Relaxed structures from a DFT study of these cases:
- a Si dangling bond (backed by two N and one O) with added O near the interface of SiO2 on Si3N4
- a Si dangling bond (backed by two N and one O) near the interface of SiO2 on Si3N4

They can include metastable forms and reference structures, such as a clean host or a free molecule. Learned potentials proposed many of the starting structures, and made any amorphous part.

A periodic cell (H10N81O76Si97, charge -1), relaxed in HSE06:
264
Lattice="11.3 0 0 0 11.3 0 0.0291 0.0511 25.4063" pbc="T T T"
O 6.28 10.157 0.183
Si 6.818 8.624 0.275
Si 3.165 9.75 0.329
N 1.763 6.477 0.377
O 10.413 10.551 0.378
O 8.927 5.87 0.486
N 10.685 7.842 0.457
Si 9.588 2.266 0.846
N 4.153 8.403 0.841
O 4.88 5.977 0.905
N 1.627 9.271 0.896
Si 1.076 2.048 1.023
O 11.016 2.994 1.078
N 3.733 11.16 1.116
Si 6.001 4.851 1.205
Si 3.404 3.828 1.323
Si 5.465 10.921 1.311
N 8.241 3.106 1.377
Si 9.971 6.617 1.455
O 2.495 2.523 1.631
N 6.208 1.056 1.659
N 5.001 3.533 1.795
N 9.211 0.877 1.92
N 6.585 7.975 1.871
Si 10.568 11.118 1.91
N 11.165 5.519 2.045
Si 1.482 6.136 1.989
Si 7.71 1.603 2.141
N 0.63 0.883 2.191
N 2.647 4.943 2.355
Si 4.989 8.431 2.4
N 7.025 5.298 2.53
Si 1.261 9.192 2.59
Si 5.452 2.17 2.762
N 5.16 10.07 2.831
Si 7.963 3.908 2.871
N 9.113 7.116 2.945
N 10.946 9.773 2.893
Si 3.708 11.026 2.901
Si 7.357 6.945 2.997
H 10.236 9.056 2.987
N 1.439 7.545 3.103
N 7.001 2.554 3.474
Si 10.941 4.607 3.48
H 3.591 6.896 3.503
N 2.34 10.183 3.526
N 4.246 1.268 3.654
N 4.37 7.498 3.72
Si 0.675 1.682 3.819
N 0.837 3.414 3.772
N 9.445 3.85 3.777
Si 2.336 4.234 3.871
H 9.7 1.854 4.117
N 10.442 1.27 4.465
Si 9.625 6.708 4.568
N 6.798 7.399 4.623
N 2.387 5.665 4.747
N 11.13 5.985 4.675
Si 1.31 6.913 4.742
N 1.914 1.131 4.914
N 3.388 3.518 5.018
Si 3.474 1.854 5.122
Si 1.857 10.707 5.112
H 7.399 2.457 5.231
N 8.402 5.551 5.155
Si 5.213 7.209 5.183
Si 9.005 4.02 5.494
N 0.296 10.397 5.697
Si 10.263 0.299 5.797
N 9.243 7.768 5.882
N 8.051 2.698 5.988
Si 3.28 4.984 5.973
N 4.841 5.66 6.033
Si 7.757 6.852 5.954
N 1.826 7.688 6.231
N 3.04 10.131 6.248
N 8.9 10.671 6.29
H 10.824 4.998 6.398
H 5.528 10.659 6.417
N 5.03 8.271 6.577
N 4.15 1.517 6.686
N 10.147 4.302 6.69
Si 3.321 8.514 6.813
Si 9.272 9.077 6.918
Si 4.257 11.115 6.969
N 10.707 0.841 7.338
N 2.253 5.159 7.383
Si 5.767 5.262 7.442
N 6.97 6.55 7.422
Si 0.328 10.628 7.4
Si 7.45 2.479 7.572
N 6.043 3.533 7.655
Si 1.804 6.78 7.756
N 7.665 9.155 7.75
Si 7.956 10.888 7.756
N 6.772 0.859 7.919
Si 6.296 8.131 7.865
N 10.734 9.275 7.975
Si 4.657 2.531 8.08
N 1.609 0.198 8.152
N 0.564 3.144 8.294
Si 10.232 3.783 8.275
N 3.14 7.676 8.338
Si 0.511 1.481 8.431
N 8.905 2.704 8.537
Si 1.938 4.051 8.639
N 4.195 10.828 8.696
N 3.245 3.07 8.867
N 4.876 5.527 8.856
N 0.562 6.937 8.956
Si 5.641 0.353 9.233
N 8.852 11.156 9.194
Si 0.228 8.593 9.317
Si 4.277 7.003 9.446
Si 2.577 10.96 9.437
N 5.591 8.137 9.469
Si 9.392 1.443 9.606
N 10.208 4.844 9.62
H 5.242 4.967 9.616
N 5.076 1.843 9.696
N 1.681 9.537 9.868
N 11.074 1.246 9.992
N 1.701 4.819 10.171
H 9.367 4.817 10.176
Si 0.238 5.728 10.223
N 6.446 10.634 10.295
Si 3.552 2.288 10.402
N 2.398 0.987 10.666
Si 8.029 11.162 10.684
Si 5.851 9.126 10.847
N 10.908 8.671 10.909
N 8.429 1.552 11.006
N 3.858 6.478 11.035
H 8.807 7.03 11.046
Si 0.647 0.837 11.391
Si 2.926 5.011 11.352
Si 1.183 9.193 11.474
N 3.704 3.48 11.669
Si 9.976 7.527 11.783
N 11.168 6.239 11.856
O 7.037 8.71 11.907
N 4.457 9.162 11.91
N 8.703 10.712 12.216
Si 3.771 7.617 12.32
N 0.977 10.658 12.284
N 2.044 7.987 12.387
Si 9.094 1.115 12.502
N 10.779 1.541 12.619
O 2.232 5.396 12.781
O 5.678 4.736 12.877
Si 1.159 6.601 12.945
Si 7.443 9.89 12.995
N 6.103 11.024 13.022
Si 4.614 3.518 13.176
N 9.611 8.162 13.323
Si 4.612 10.229 13.311
O 5.505 2.224 13.474
H 10.187 8.97 13.529
O 3.281 11.139 13.523
O 8.092 1.566 13.713
N 4.683 7.025 13.731
Si 1.725 10.73 13.815
Si 6.54 1.106 13.938
Si 6.041 5.94 13.899
O 7.483 6.733 13.89
O 1.333 2.92 14.011
Si 0.145 1.845 14.148
O 3.701 3.684 14.525
O 0.85 6.893 14.515
Si 8.428 7.922 14.537
N 7.573 9.417 14.644
O 0.874 0.485 14.657
O 1.611 9.387 14.661
N 4.851 9.513 14.873
Si 4.551 7.88 15.231
O 10.385 2.292 15.262
Si 2.319 3.251 15.274
O 6.206 5.124 15.299
O 6.38 0.513 15.448
Si 1.581 8 15.471
Si 6.28 10.17 15.608
O 3.093 7.566 15.818
O 9.145 7.744 15.958
O 1.605 4.433 16.119
O 2.437 1.886 16.191
O 5.692 7.367 16.288
O 10.54 5.732 16.716
Si 6.38 5.931 16.693
Si 10.404 2.114 16.881
O 0.891 8.25 16.891
Si 0.451 4.78 17.247
Si 9.369 6.722 17.202
O 6.125 9.936 17.2
O 0.127 0.939 17.272
Si 1.735 0.902 17.336
O 8.907 1.767 17.295
O 7.883 6.042 17.274
O 2.018 10.586 17.415
O 10.979 3.411 17.599
O 5.526 5.127 17.757
Si 1.317 9.27 18.1
O 4.698 2.796 18.366
O 1.186 5.431 18.489
O 6.985 0.604 18.6
Si 8.024 1.811 18.634
O 9.76 7.455 18.59
Si 5.892 10.746 18.591
O 2.32 1.543 18.693
O 7.255 3.224 18.671
O 4.481 0.192 18.822
Si 5.8 3.91 18.769
O 11.194 9.625 18.798
Si 3.859 1.655 19.15
O 2.339 8.55 19.143
Si 10.053 8.733 19.549
O 8.597 9.411 19.753
O 6.059 9.697 19.818
O 8.969 1.516 19.896
Si 0.817 5.199 20.109
O 5.695 4.593 20.211
O 4.049 6.717 20.253
O 1.893 3.963 20.433
O 10.646 4.957 20.448
Si 2.68 7.591 20.433
O 3.884 2.154 20.679
O 1.498 6.578 20.759
Si 7.358 9.631 20.781
Si 4.832 5.594 21.131
O 10.614 8.666 21.082
Si 8.82 0.811 21.333
Si 2.995 3.329 21.379
O 7.561 11.094 21.453
O 2.952 8.563 21.732
O 10.148 11.255 21.654
O 3.882 4.572 21.957
O 7.224 8.529 21.955
O 5.81 6.339 22.152
Si 10.804 9.874 22.159
O 8.58 2.012 22.373
O 1.066 10.242 22.399
O 2.373 2.541 22.631
O 11.051 2.823 22.905
Si 6.795 7.311 22.943
Si 2.18 9.221 22.97
Si 9.541 2.729 23.423
O 8.086 6.471 23.441
O 10.107 9.388 23.535
Si 1.191 3.04 23.567
O 1.353 4.681 23.773
O 1.29 8.14 23.81
O 9.021 4.16 23.896
O 3.633 6.559 24.045
O 3.174 9.869 24.095
N 6.061 7.781 24.436
Si 8.203 5.334 24.585
Si 2.483 5.512 24.582
O 9.52 1.787 24.747
O 1.324 2.019 24.843
Si 9.907 9.233 25.116
O 3.314 4.256 25.188
O 6.769 4.812 25.156
Si 4.645 7.178 25.176
Si 1.041 7.986 25.392
O 8.394 8.852 25.396

A periodic cell (H10N81O76Si97, charge +1), relaxed in HSE06:
264
Lattice="11.3 0 0 0 11.3 0 0.0291 0.0511 25.4063" pbc="T T T"
O 6.313 10.128 0.139
Si 6.873 8.609 0.236
N 1.803 6.458 0.347
Si 3.219 9.718 0.299
O 8.999 5.881 0.381
N 10.728 7.845 0.44
O 10.511 10.529 0.37
Si 9.634 2.231 0.634
O 5.006 5.92 0.804
N 4.2 8.359 0.814
O 11.07 2.937 0.935
N 1.686 9.249 0.881
Si 1.146 2.022 1.031
Si 6.125 4.787 1.082
N 3.783 11.132 1.089
N 8.332 3.081 1.303
Si 3.481 3.82 1.324
Si 5.513 10.897 1.27
Si 10.019 6.598 1.401
N 6.266 1.027 1.609
O 2.539 2.545 1.679
N 5.09 3.504 1.735
N 9.286 0.853 1.85
N 6.635 7.955 1.836
Si 10.653 11.105 1.889
Si 7.774 1.587 2.042
N 11.213 5.504 2.015
Si 1.537 6.124 1.962
N 0.692 0.879 2.204
N 2.726 4.956 2.343
N 7.111 5.262 2.446
Si 5.038 8.408 2.367
Si 1.324 9.177 2.571
Si 5.524 2.143 2.717
Si 8.04 3.873 2.785
N 5.214 10.046 2.799
Si 7.403 6.905 2.934
N 9.154 7.076 2.918
H 10.297 9.046 2.94
N 11.011 9.764 2.886
Si 3.767 11.01 2.876
N 1.49 7.531 3.078
N 7.09 2.523 3.402
Si 10.983 4.624 3.46
H 3.652 6.858 3.456
N 2.397 10.172 3.51
N 4.312 1.256 3.632
N 4.42 7.47 3.688
Si 0.723 1.69 3.798
N 0.867 3.423 3.753
N 9.478 3.869 3.75
Si 2.381 4.231 3.844
H 9.738 1.917 4.096
N 10.454 1.278 4.409
Si 9.676 6.737 4.55
N 6.843 7.296 4.593
N 2.418 5.656 4.733
N 11.169 5.997 4.662
Si 1.358 6.915 4.716
N 1.957 1.136 4.89
N 3.427 3.514 4.996
Si 3.526 1.851 5.096
Si 1.895 10.711 5.08
H 7.409 2.437 5.191
N 8.505 5.56 5.239
Si 5.239 7.167 5.158
Si 9.029 3.972 5.445
N 0.321 10.415 5.656
Si 10.276 0.301 5.75
N 9.26 7.81 5.846
N 8.046 2.692 5.957
Si 3.302 4.972 5.96
N 4.862 5.652 6.032
Si 7.798 6.87 5.968
N 1.86 7.698 6.202
N 3.06 10.143 6.242
H 10.897 4.931 6.317
N 8.915 10.699 6.28
H 5.539 10.646 6.444
N 5.064 8.255 6.542
N 10.212 4.247 6.627
N 4.173 1.528 6.679
Si 3.349 8.524 6.783
Si 9.293 9.107 6.905
Si 4.267 11.13 6.978
N 10.74 0.874 7.273
N 2.268 5.17 7.365
Si 5.785 5.271 7.449
N 6.994 6.562 7.421
Si 0.362 10.648 7.358
Si 7.444 2.487 7.551
N 6.05 3.544 7.649
Si 1.826 6.8 7.732
N 7.687 9.171 7.734
Si 7.965 10.908 7.754
N 6.778 0.875 7.915
Si 6.321 8.142 7.868
N 10.756 9.309 7.945
N 1.617 0.222 8.139
Si 4.658 2.544 8.083
N 0.553 3.177 8.272
Si 10.222 3.813 8.262
N 3.169 7.694 8.314
Si 0.514 1.499 8.407
N 8.907 2.73 8.502
Si 1.952 4.082 8.633
N 4.197 10.85 8.702
N 3.241 3.083 8.868
N 4.893 5.544 8.858
N 0.579 6.966 8.924
Si 5.644 0.376 9.24
N 8.868 11.185 9.185
Si 0.236 8.619 9.295
Si 4.293 7.021 9.448
Si 2.58 10.983 9.435
N 5.609 8.156 9.464
Si 9.382 1.484 9.596
N 10.195 4.902 9.569
H 5.253 4.984 9.621
N 5.074 1.866 9.701
N 1.686 9.555 9.852
N 11.072 1.29 9.956
H 9.352 4.886 10.123
N 1.689 4.84 10.156
Si 0.237 5.768 10.197
N 6.461 10.653 10.283
Si 3.547 2.307 10.417
N 2.385 1.008 10.657
Si 8.039 11.19 10.683
N 10.898 8.693 10.879
Si 5.862 9.148 10.851
N 8.422 1.591 10.984
N 3.845 6.5 11.028
H 8.79 7.06 11.026
Si 0.635 0.867 11.375
Si 2.913 5.029 11.353
Si 1.168 9.217 11.46
N 3.655 3.486 11.701
N 11.157 6.269 11.826
Si 9.958 7.556 11.765
O 7.053 8.757 11.91
N 4.466 9.176 11.905
N 8.701 10.77 12.227
Si 3.759 7.643 12.318
N 0.944 10.684 12.259
N 2.03 8.02 12.382
Si 9.072 1.182 12.498
N 10.78 1.606 12.582
O 2.212 5.424 12.77
O 5.59 4.748 12.922
Si 1.14 6.628 12.931
Si 7.438 9.944 13.004
N 6.087 11.066 13.018
Si 4.52 3.543 13.255
N 9.598 8.18 13.312
Si 4.613 10.245 13.313
H 10.186 8.975 13.535
O 3.262 11.126 13.496
O 5.399 2.243 13.57
O 8.028 1.647 13.667
N 4.648 7.058 13.742
Si 1.704 10.754 13.788
Si 6.005 5.969 13.906
O 7.447 6.766 13.872
Si 6.497 1.149 13.951
Si 0.111 1.895 14.131
O 1.175 3.096 14.19
O 0.824 6.903 14.502
Si 8.403 7.945 14.52
O 0.924 0.577 14.599
O 3.586 3.741 14.602
N 7.563 9.448 14.646
O 1.515 9.431 14.656
N 4.847 9.548 14.888
O 10.24 2.153 15.184
Si 4.513 7.92 15.239
O 6.203 5.166 15.306
Si 2.234 3.299 15.419
O 6.379 0.532 15.457
Si 1.525 8.034 15.455
Si 6.278 10.194 15.634
O 3.043 7.632 15.813
O 9.114 7.764 15.95
O 2.413 1.882 16.234
O 5.63 7.395 16.313
O 1.525 4.377 16.448
Si 6.336 5.967 16.703
Si 10.233 1.992 16.79
O 10.508 5.811 16.829
O 0.819 8.26 16.875
O 8.748 1.546 17.157
Si 9.302 6.801 17.236
O 6.143 9.961 17.238
O 0.087 0.976 17.257
O 7.826 6.11 17.321
Si 1.691 0.907 17.372
Si 0.207 4.673 17.395
O 10.571 3.377 17.503
O 1.964 10.586 17.479
O 5.483 5.115 17.73
Si 1.218 9.266 18.1
O 4.698 2.787 18.369
Si 7.979 1.775 18.551
O 7.289 3.241 18.599
Si 5.832 10.766 18.622
O 6.832 0.695 18.692
O 2.273 1.583 18.723
Si 5.816 3.903 18.731
O 9.659 7.525 18.651
O 11.094 9.705 18.738
O 4.378 0.158 18.762
O 0.59 5.083 18.892
Si 3.837 1.644 19.127
O 2.101 8.41 19.183
Si 9.977 8.854 19.549
O 9.054 1.455 19.7
O 8.557 9.575 19.781
O 6.035 9.835 19.936
O 5.744 4.631 20.164
O 3.846 6.579 20.204
Si 0.738 4.974 20.495
Si 2.509 7.477 20.465
O 3.931 2.116 20.665
O 1.842 3.815 20.726
O 1.32 6.445 20.905
Si 7.369 9.847 20.862
Si 4.843 5.617 21.068
O 10.603 8.756 21.055
Si 8.962 0.994 21.252
O 10.657 4.566 21.29
Si 3.142 3.248 21.498
O 7.658 11.328 21.499
O 10.227 0.065 21.627
O 2.87 8.459 21.715
O 8.953 2.446 21.97
O 3.997 4.55 21.952
O 5.798 6.529 21.977
O 7.27 8.709 22.018
Si 10.828 9.965 22.145
Si 10.042 3.548 22.443
O 1.106 10.262 22.386
O 2.681 2.464 22.81
O 11.302 2.685 22.946
Si 6.815 7.395 22.867
Si 2.179 9.203 22.957
O 8.086 6.474 23.291
O 10.135 9.439 23.508
Si 1.407 2.929 23.649
O 9.351 4.327 23.696
O 1.457 4.606 23.756
O 1.281 8.135 23.796
O 3.68 6.535 24.013
O 3.216 9.816 24.063
Si 8.339 5.344 24.433
N 6.116 7.77 24.395
Si 2.546 5.489 24.575
O 9.395 1.551 24.683
O 1.508 1.887 24.89
O 6.934 4.742 25.038
Si 4.711 7.153 25.131
Si 9.958 9.244 25.087
O 3.371 4.234 25.189
Si 1.08 7.974 25.379
O 8.45 8.851 25.381

A periodic cell (H10N81O76Si97, charge +2, net moment 1 μB), relaxed in HSE06:
264
Lattice="11.3 0 0 0 11.3 0 0.0291 0.0511 25.4063" pbc="T T T"
O 6.317 10.139 0.135
Si 6.879 8.62 0.22
N 1.813 6.473 0.345
Si 3.213 9.731 0.289
O 10.511 10.546 0.337
O 9 5.878 0.383
N 10.729 7.855 0.438
Si 9.659 2.25 0.708
O 4.996 5.941 0.804
N 4.205 8.375 0.799
O 11.082 2.972 0.947
N 1.684 9.26 0.882
Si 1.156 2.035 1.046
Si 6.11 4.803 1.067
N 3.773 11.143 1.085
N 8.31 3.083 1.255
Si 3.479 3.835 1.323
Si 5.502 10.903 1.26
Si 10.027 6.601 1.388
N 6.253 1.034 1.597
O 2.544 2.559 1.697
N 5.088 3.518 1.732
N 9.282 0.872 1.843
N 6.647 7.97 1.833
Si 10.644 11.108 1.861
Si 7.763 1.583 2.022
N 11.225 5.521 2.009
Si 1.549 6.14 1.958
N 0.665 0.903 2.217
N 2.734 4.973 2.349
Si 5.046 8.421 2.34
N 7.109 5.268 2.428
Si 1.316 9.194 2.567
Si 5.519 2.153 2.706
Si 8.034 3.873 2.743
N 5.208 10.053 2.795
Si 7.413 6.904 2.907
N 9.158 7.063 2.928
H 10.288 9.053 2.911
N 10.996 9.777 2.872
Si 3.761 11.02 2.87
N 1.496 7.546 3.084
N 7.094 2.532 3.38
Si 10.991 4.634 3.443
H 3.624 6.908 3.438
N 2.388 10.189 3.511
N 4.31 1.268 3.627
N 9.472 3.898 3.705
N 4.445 7.454 3.656
H 9.694 1.5 3.831
Si 0.703 1.712 3.821
N 0.878 3.446 3.764
Si 2.394 4.248 3.848
N 10.455 1.336 4.472
Si 9.694 6.742 4.55
N 6.87 7.226 4.6
N 2.437 5.677 4.74
N 11.179 5.996 4.662
Si 1.358 6.922 4.714
N 1.95 1.154 4.902
N 3.438 3.526 5.013
Si 3.528 1.854 5.093
Si 5.256 7.1 5.096
Si 1.881 10.728 5.079
H 7.405 2.365 5.177
N 8.55 5.513 5.32
Si 9.038 3.872 5.387
N 0.327 10.406 5.678
Si 10.285 0.308 5.772
N 8.035 2.64 5.942
N 9.267 7.79 5.86
Si 3.283 4.974 5.98
Si 7.815 6.859 5.996
N 4.848 5.689 6.075
N 1.834 7.699 6.213
N 3.073 10.142 6.225
H 10.88 4.93 6.262
N 8.917 10.684 6.272
N 5.046 8.206 6.535
H 5.528 10.533 6.493
N 10.165 4.287 6.603
N 4.197 1.504 6.666
Si 3.285 8.536 6.776
Si 9.326 9.109 6.904
Si 4.265 11.118 6.999
N 10.731 0.863 7.299
N 2.271 5.173 7.378
N 6.998 6.554 7.446
Si 0.36 10.655 7.38
Si 7.445 2.468 7.545
Si 5.791 5.255 7.484
N 6.048 3.536 7.632
Si 1.826 6.791 7.744
N 7.715 9.161 7.745
Si 7.987 10.911 7.759
N 6.776 0.858 7.905
Si 6.409 8.12 7.974
N 10.765 9.297 7.951
N 1.629 0.232 8.139
Si 4.653 2.532 8.08
N 0.541 3.193 8.215
Si 10.216 3.821 8.262
N 3.212 7.678 8.285
Si 0.516 1.514 8.401
N 8.906 2.732 8.489
Si 1.934 4.07 8.636
N 4.197 10.842 8.713
N 3.234 3.074 8.855
N 4.903 5.536 8.883
N 0.604 6.969 8.939
Si 5.649 0.371 9.246
N 8.876 11.184 9.189
Si 0.244 8.622 9.309
Si 2.575 10.989 9.449
Si 4.303 7.014 9.473
N 5.626 8.145 9.501
Si 9.398 1.482 9.594
N 10.188 4.924 9.552
H 5.231 4.958 9.649
N 5.076 1.866 9.691
N 1.698 9.548 9.852
N 11.086 1.314 9.959
H 9.352 4.892 10.119
N 1.682 4.824 10.16
Si 0.238 5.764 10.208
N 6.47 10.649 10.283
Si 3.548 2.309 10.419
N 2.393 1.012 10.662
Si 8.047 11.196 10.691
N 10.902 8.697 10.885
Si 5.865 9.164 10.89
N 8.431 1.596 10.977
N 3.832 6.504 11.034
H 8.791 7.071 11.022
Si 0.632 0.882 11.384
Si 2.903 5.024 11.361
Si 1.173 9.223 11.468
N 3.66 3.49 11.696
N 11.153 6.27 11.828
Si 9.957 7.563 11.771
O 7.061 8.764 11.927
N 4.461 9.182 11.916
N 8.704 10.781 12.233
Si 3.753 7.647 12.334
N 0.95 10.694 12.257
N 2.026 8.02 12.386
Si 9.074 1.195 12.501
N 10.779 1.616 12.586
O 2.204 5.423 12.773
O 5.584 4.756 12.922
Si 1.135 6.63 12.94
Si 7.446 9.954 13.021
N 6.089 11.07 13.019
Si 4.521 3.547 13.261
N 9.594 8.184 13.316
Si 4.613 10.255 13.33
O 3.261 11.132 13.503
O 5.398 2.246 13.565
H 10.194 8.967 13.552
O 8.025 1.66 13.664
N 4.644 7.063 13.747
Si 1.702 10.76 13.794
Si 6.002 5.972 13.913
O 7.441 6.772 13.874
Si 6.497 1.156 13.954
Si 0.108 1.902 14.138
O 1.177 3.098 14.192
O 0.819 6.905 14.507
Si 8.4 7.946 14.527
O 0.916 0.58 14.602
O 3.584 3.744 14.602
O 1.509 9.431 14.652
N 7.568 9.454 14.658
N 4.85 9.552 14.896
O 10.235 2.162 15.188
Si 4.512 7.925 15.248
O 6.197 5.166 15.31
Si 2.234 3.299 15.425
O 6.38 0.537 15.459
Si 1.521 8.039 15.459
Si 6.281 10.2 15.645
O 3.039 7.638 15.815
O 9.115 7.76 15.952
O 2.413 1.88 16.234
O 5.631 7.398 16.315
O 1.524 4.375 16.453
Si 6.331 5.968 16.709
Si 10.23 1.991 16.793
O 10.506 5.806 16.831
O 0.814 8.262 16.877
O 8.744 1.543 17.156
Si 9.299 6.794 17.237
O 6.144 9.967 17.246
O 0.084 0.973 17.254
O 7.822 6.106 17.322
Si 1.688 0.907 17.373
Si 0.204 4.67 17.399
O 10.569 3.373 17.513
O 1.965 10.587 17.478
O 5.473 5.121 17.735
Si 1.216 9.269 18.1
O 4.689 2.788 18.373
Si 7.971 1.781 18.546
O 7.281 3.246 18.589
Si 5.828 10.771 18.629
O 6.83 0.699 18.706
O 2.265 1.584 18.726
Si 5.807 3.904 18.73
O 9.656 7.522 18.65
O 11.092 9.709 18.735
O 4.373 0.159 18.769
O 0.585 5.084 18.897
Si 3.829 1.644 19.129
O 2.098 8.411 19.184
Si 9.975 8.854 19.538
O 9.049 1.477 19.7
O 8.558 9.58 19.777
O 6.032 9.835 19.941
O 5.739 4.623 20.168
O 3.847 6.579 20.207
Si 0.736 4.979 20.496
Si 2.509 7.477 20.461
O 3.92 2.115 20.67
O 1.826 3.812 20.742
O 1.322 6.446 20.911
Si 7.37 9.846 20.857
O 10.603 8.753 21.046
Si 4.841 5.613 21.068
Si 8.96 0.993 21.239
O 10.652 4.572 21.3
Si 3.135 3.248 21.501
O 7.662 11.325 21.501
O 10.23 0.07 21.619
O 2.873 8.46 21.713
O 8.956 2.432 21.994
O 3.987 4.552 21.956
O 5.801 6.518 21.982
O 7.277 8.706 22.014
Si 10.829 9.965 22.124
Si 10.036 3.554 22.438
O 1.104 10.268 22.378
O 2.672 2.468 22.818
Si 6.823 7.392 22.855
Si 2.179 9.211 22.945
O 11.28 2.691 22.987
O 8.098 6.474 23.289
O 10.13 9.44 23.49
Si 1.403 2.938 23.656
O 9.331 4.294 23.718
O 1.448 4.616 23.763
O 1.28 8.146 23.793
O 3.681 6.544 24.004
O 3.211 9.827 24.057
Si 8.334 5.345 24.43
N 6.125 7.773 24.389
Si 2.547 5.499 24.566
O 9.512 1.521 24.692
O 1.503 1.9 24.906
O 6.919 4.762 25.029
Si 4.711 7.166 25.115
Si 9.963 9.247 25.065
O 3.367 4.245 25.19
Si 1.084 7.985 25.374
O 8.456 8.865 25.381
